Relaxed structures from a DFT study of CoCp(CO)2 adsorbed on bare amorphous InGaZnO4

They can include metastable forms and reference structures, such as a clean host or a free molecule. Learned potentials proposed many of the starting structures, and made any amorphous part.

A slab (C7CoGa12H11In12O53Zn12), relaxed in r2SCAN+rVV10 with the first 49 atoms held:
108
Lattice="10.829 0 0 0.3179 10.7511 0 0 0 32" pbc="T T F"
H 6.159 1.301 5.038
H 9.985 6.903 5
O 6.706 1.677 5.732
H 1.831 8.44 5.737
O 10.09 6.826 5.95
H 6.772 5.285 6.134
O 8.868 9.608 6.05
O 2.513 8.651 6.381
H 3.297 10.146 6.561
Zn 3.717 7.121 6.902
Zn 6.086 3.032 7.03
O 6.423 4.947 6.963
O 2.601 5.678 7.016
In 7.698 0.346 7.124
Zn 0.766 6.134 7.088
Ga 9.493 8.29 7.071
O 3.888 10.652 7.162
O 5.386 7.717 7.442
O 4.489 2.702 8.114
O 0.259 7.92 8.051
O 1.716 3.176 8.243
Zn 1.709 9.127 8.236
Ga 4.83 9.322 8.173
O 7.258 2.042 8.269
In 2.622 1.39 8.402
H 9.552 5.044 8.396
O 10.501 5.272 8.447
O 8.415 7.617 8.45
O 6.345 10.305 8.376
In 3.377 4.463 8.578
In 6.727 6.307 8.645
O 9.246 10.389 8.787
O 0.994 0.127 8.881
O 3.435 8.629 9.243
In 5.629 1.426 9.6
O 8.09 4.944 9.619
O 4.987 5.459 9.582
Ga 10.218 0.599 9.681
O 9.913 2.411 9.734
Zn 8.079 2.971 9.749
In 10.23 7.105 9.838
In 7.68 9.351 9.783
In 0.573 3.853 9.89
O 3.678 0.929 10.12
O 2.184 5.177 10.183
Zn 4.381 7.154 10.381
O 6.287 7.765 10.385
O 6.467 2.804 10.964
Zn 2.419 8.977 10.968
O 6.58 0.099 10.931
O 0.568 8.48 10.936
O 10.425 5.536 11.196
Zn 5.725 4.583 11.282
O 1.519 2.467 11.423
Ga 8.7 4.984 11.435
O 8.773 8.309 11.353
O 10.009 0.334 11.529
Ga 2.949 1.275 11.806
O 3.194 7.297 11.912
Ga 10.213 9.322 12.087
In 2.4 5.341 12.222
O 7.175 5.688 12.169
Ga 7.097 7.544 12.164
O 2.86 10.266 12.285
O 9.047 3.412 12.35
In 6.496 1.262 12.575
O 4.311 4.584 12.612
In 10.697 2.031 12.682
O 4.404 1.691 12.888
O 5.719 8.55 13.029
Zn 3.862 8.527 13.304
Ga 4.761 3.296 13.846
O 1.266 4.543 13.761
O 7.701 10.62 13.806
O 7.973 7.763 13.913
O 10.743 9.567 13.854
O 1.451 1.499 14.028
O 6.592 2.903 13.966
Zn 1.88 10.411 14.004
Ga 8.344 3.334 14.096
O 9.444 1.889 14.444
Ga 6.759 9.172 14.433
O 2.62 8.801 14.737
Zn 9.05 0.033 14.768
Zn 0.938 8.075 14.776
O 8.94 4.883 14.921
Ga 10.861 4.932 15.128
Ga 8.781 6.738 15.138
H 4.379 0.596 15.192
In 2.064 3.026 15.267
O 10.636 6.755 15.251
O 4.01 3.306 15.457
C 4.758 0.323 16.167
H 6.764 1.293 16.184
O 0.62 3.835 16.396
O 9.011 9.596 16.361
O 5.145 6.723 16.514
C 5.594 7.776 16.589
C 8.022 8.834 16.59
C 6.027 0.697 16.699
O 8.243 7.54 16.73
Co 6.212 9.384 16.652
H 3.455 9.81 17.019
C 4.408 10.3 17.151
C 6.129 0.173 18.022
C 5.255 10.213 18.304
H 6.982 0.274 18.673
H 5.033 9.677 19.212

A slab (C7CoGa12H11In12O53Zn12), relaxed in r2SCAN+rVV10 with the first 49 atoms held:
108
Lattice="10.829 0 0 0.3179 10.7511 0 0 0 32" pbc="T T F"
H 6.159 1.301 5.038
H 9.985 6.903 5
O 6.706 1.677 5.732
H 1.831 8.44 5.737
O 10.09 6.826 5.95
H 6.772 5.285 6.134
O 8.868 9.608 6.05
O 2.513 8.651 6.381
H 3.297 10.146 6.561
Zn 3.717 7.121 6.902
Zn 6.086 3.032 7.03
O 6.423 4.947 6.963
O 2.601 5.678 7.016
In 7.698 0.346 7.124
Zn 0.766 6.134 7.088
Ga 9.493 8.29 7.071
O 3.888 10.652 7.162
O 5.386 7.717 7.442
O 4.489 2.702 8.114
O 0.259 7.92 8.051
O 1.716 3.176 8.243
Zn 1.709 9.127 8.236
Ga 4.83 9.322 8.173
O 7.258 2.042 8.269
In 2.622 1.39 8.402
H 9.552 5.044 8.396
O 10.501 5.272 8.447
O 8.415 7.617 8.45
O 6.345 10.305 8.376
In 3.377 4.463 8.578
In 6.727 6.307 8.645
O 9.246 10.389 8.787
O 0.994 0.127 8.881
O 3.435 8.629 9.243
In 5.629 1.426 9.6
O 8.09 4.944 9.619
O 4.987 5.459 9.582
Ga 10.218 0.599 9.681
O 9.913 2.411 9.734
Zn 8.079 2.971 9.749
In 10.23 7.105 9.838
In 7.68 9.351 9.783
In 0.573 3.853 9.89
O 3.678 0.929 10.12
O 2.184 5.177 10.183
Zn 4.381 7.154 10.381
O 6.287 7.765 10.385
O 6.467 2.804 10.964
Zn 2.419 8.977 10.968
O 6.552 0.084 10.941
O 0.569 8.468 10.952
O 10.42 5.528 11.193
Zn 5.713 4.579 11.281
O 1.524 2.459 11.409
Ga 8.702 4.963 11.441
O 8.768 8.316 11.359
O 10.017 0.326 11.524
Ga 2.954 1.272 11.812
O 3.217 7.305 11.914
Ga 10.217 9.322 12.105
In 2.412 5.354 12.219
O 7.17 5.666 12.165
Ga 7.116 7.509 12.159
O 9.029 3.363 12.315
O 2.881 10.257 12.29
In 6.508 1.302 12.555
O 4.312 4.579 12.618
In 10.711 2.019 12.671
O 4.416 1.693 12.879
O 5.746 8.529 13.108
Zn 3.863 8.552 13.297
O 1.265 4.574 13.745
O 7.815 10.687 13.739
Ga 4.755 3.279 13.854
O 8.052 7.729 13.914
O 10.761 9.598 13.863
O 1.49 1.509 14.008
O 6.595 2.916 13.97
Zn 1.911 10.417 14.032
Ga 8.358 3.313 14.083
Ga 6.962 9.205 14.284
O 9.505 1.916 14.46
O 2.607 8.773 14.724
Zn 9.111 0.081 14.821
O 8.951 4.874 14.834
Zn 0.908 8.073 14.779
Ga 10.839 4.981 15.089
In 2.046 3.059 15.253
Ga 8.667 6.703 15.313
O 10.569 6.79 15.272
O 3.995 3.365 15.459
O 6.842 9.371 16.128
O 0.615 3.899 16.375
H 6.479 4.982 16.362
O 9.053 9.617 16.384
H 5.219 7.348 16.607
C 7.997 8.952 16.611
C 6.577 5.671 17.188
C 5.879 6.904 17.334
Co 7.932 7.267 17.453
C 9.569 7.386 17.96
O 10.643 7.478 18.344
C 7.355 5.473 18.36
H 8.025 4.647 18.543
C 6.207 7.461 18.602
H 5.844 8.398 18.992
C 7.117 6.578 19.236
H 7.574 6.722 20.203

A slab (C7CoGa12H11In12O53Zn12), relaxed in r2SCAN+rVV10 with the first 49 atoms held:
108
Lattice="10.829 0 0 0.3179 10.7511 0 0 0 32" pbc="T T F"
H 6.159 1.301 5.038
H 9.985 6.903 5
O 6.706 1.677 5.732
H 1.831 8.44 5.737
O 10.09 6.826 5.95
H 6.772 5.285 6.134
O 8.868 9.608 6.05
O 2.513 8.651 6.381
H 3.297 10.146 6.561
Zn 3.717 7.121 6.902
Zn 6.086 3.032 7.03
O 6.423 4.947 6.963
O 2.601 5.678 7.016
In 7.698 0.346 7.124
Zn 0.766 6.134 7.088
Ga 9.493 8.29 7.071
O 3.888 10.652 7.162
O 5.386 7.717 7.442
O 4.489 2.702 8.114
O 0.259 7.92 8.051
O 1.716 3.176 8.243
Zn 1.709 9.127 8.236
Ga 4.83 9.322 8.173
O 7.258 2.042 8.269
In 2.622 1.39 8.402
H 9.552 5.044 8.396
O 10.501 5.272 8.447
O 8.415 7.617 8.45
O 6.345 10.305 8.376
In 3.377 4.463 8.578
In 6.727 6.307 8.645
O 9.246 10.389 8.787
O 0.994 0.127 8.881
O 3.435 8.629 9.243
In 5.629 1.426 9.6
O 8.09 4.944 9.619
O 4.987 5.459 9.582
Ga 10.218 0.599 9.681
O 9.913 2.411 9.734
Zn 8.079 2.971 9.749
In 10.23 7.105 9.838
In 7.68 9.351 9.783
In 0.573 3.853 9.89
O 3.678 0.929 10.12
O 2.184 5.177 10.183
Zn 4.381 7.154 10.381
O 6.287 7.765 10.385
O 6.467 2.804 10.964
Zn 2.419 8.977 10.968
O 6.564 0.066 10.998
O 0.607 8.406 11.02
O 10.434 5.529 11.193
O 8.828 8.297 11.182
Zn 5.692 4.551 11.287
O 1.502 2.452 11.388
Ga 8.697 5.011 11.41
O 9.986 0.274 11.518
Ga 2.928 1.264 11.807
O 3.248 7.309 11.925
Ga 7.125 7.51 12.11
Ga 10.197 9.253 12.11
In 2.385 5.389 12.224
O 7.15 5.657 12.163
O 9.021 3.419 12.269
O 2.909 10.242 12.289
In 10.649 2.005 12.6
O 4.269 4.555 12.613
In 6.441 1.16 12.676
O 4.382 1.668 12.89
O 5.822 8.398 13.247
Zn 3.923 8.502 13.339
O 8.384 7.791 13.539
O 1.242 4.688 13.812
O 1.421 1.492 13.93
Ga 4.705 3.264 13.85
O 10.687 9.606 13.89
O 6.554 2.87 13.969
Ga 8.295 3.39 13.989
Zn 1.883 10.392 13.986
O 7.555 10.632 14.208
O 9.407 1.953 14.338
Ga 7.105 8.894 14.499
O 2.539 8.726 14.664
Zn 0.837 8.044 14.764
Zn 9.088 0.127 14.852
O 8.859 4.928 14.857
Ga 10.768 5.013 15.133
Ga 8.621 6.796 15.083
In 1.954 3.026 15.202
O 3.906 3.28 15.441
O 10.482 6.818 15.435
H 7.126 1.592 15.972
O 7.47 7.887 15.988
O 0.464 3.794 16.331
O 1.158 0.634 16.794
C 7.586 1.423 16.934
C 0.036 0.462 16.988
H 9.238 2.95 17.052
Co 9.222 0.197 17.41
C 8.652 2.169 17.522
C 9.686 9.233 17.649
H 6.8 10.391 17.692
C 7.217 0.413 17.856
O 9.829 8.142 17.956
C 8.88 1.662 18.847
C 8.007 0.577 19.051
H 9.632 2.021 19.532
H 8.276 10.698 19.925
